Relaxed crystal structures

HfZr2O6 (R-3m), relaxed in r2SCAN:
{"group": "R-3m", "cell": {"a": 3.355, "c": 34.651}, "sites": [["Hf", "3a", 0, 0, 0], ["Zr", "6c", 0, 0, 0.2126], ["O", "6c", 0, 0, 0.1452], ["O", "6c", 0, 0, 0.3074], ["O", "6c", 0, 0, 0.428]]}

HfZr2O6 (Pbca), relaxed in r2SCAN:
{"group": "Pbca", "cell": {"a": 30.592, "b": 5.192, "c": 5.313}, "sites": [["Hf", "8c", 0.0456, 0.0413, 0.1577], ["Zr", "8c", 0.3799, 0.0411, 0.1589], ["Zr", "8c", 0.7125, 0.0411, 0.1577], ["O", "8c", 0.0107, 0.3275, 0.3371], ["O", "8c", 0.3446, 0.3293, 0.3355], ["O", "8c", 0.6772, 0.3292, 0.3344], ["O", "8c", 0.074, 0.7524, 0.4124], ["O", "8c", 0.4089, 0.7521, 0.4133], ["O", "8c", 0.7416, 0.7521, 0.4116]]}

HfZr2O6 (Pbca), relaxed in r2SCAN:
{"group": "Pbca", "cell": {"a": 30.201, "b": 5.256, "c": 5.087}, "sites": [["Hf", "8c", 0.2945, 0.0349, 0.2555], ["Zr", "8c", 0.6287, 0.0345, 0.2522], ["Zr", "8c", 0.9613, 0.0341, 0.253], ["O", "8c", 0.263, 0.3729, 0.1268], ["O", "8c", 0.5971, 0.3751, 0.128], ["O", "8c", 0.9297, 0.3748, 0.1283], ["O", "8c", 0.3251, 0.7392, 0.4985], ["O", "8c", 0.66, 0.738, 0.497], ["O", "8c", 0.9926, 0.739, 0.4979]]}

HfZr2O6 (P21/c), relaxed in r2SCAN:
{"group": "P2_1/c", "cell": {"a": 5.141, "b": 5.212, "c": 15.955, "beta": 99.42}, "sites": [["Zr", "4e", 0.2768, 0.0412, 0.0702], ["Zr", "4e", 0.2757, 0.0419, 0.4028], ["Hf", "4e", 0.276, 0.0429, 0.7362], ["O", "4e", 0.0717, 0.3353, 0.1152], ["O", "4e", 0.0695, 0.3338, 0.4481], ["O", "4e", 0.067, 0.3313, 0.781], ["O", "4e", 0.4501, 0.7559, 0.1602], ["O", "4e", 0.4487, 0.7573, 0.4927], ["O", "4e", 0.4486, 0.7592, 0.8253]]}
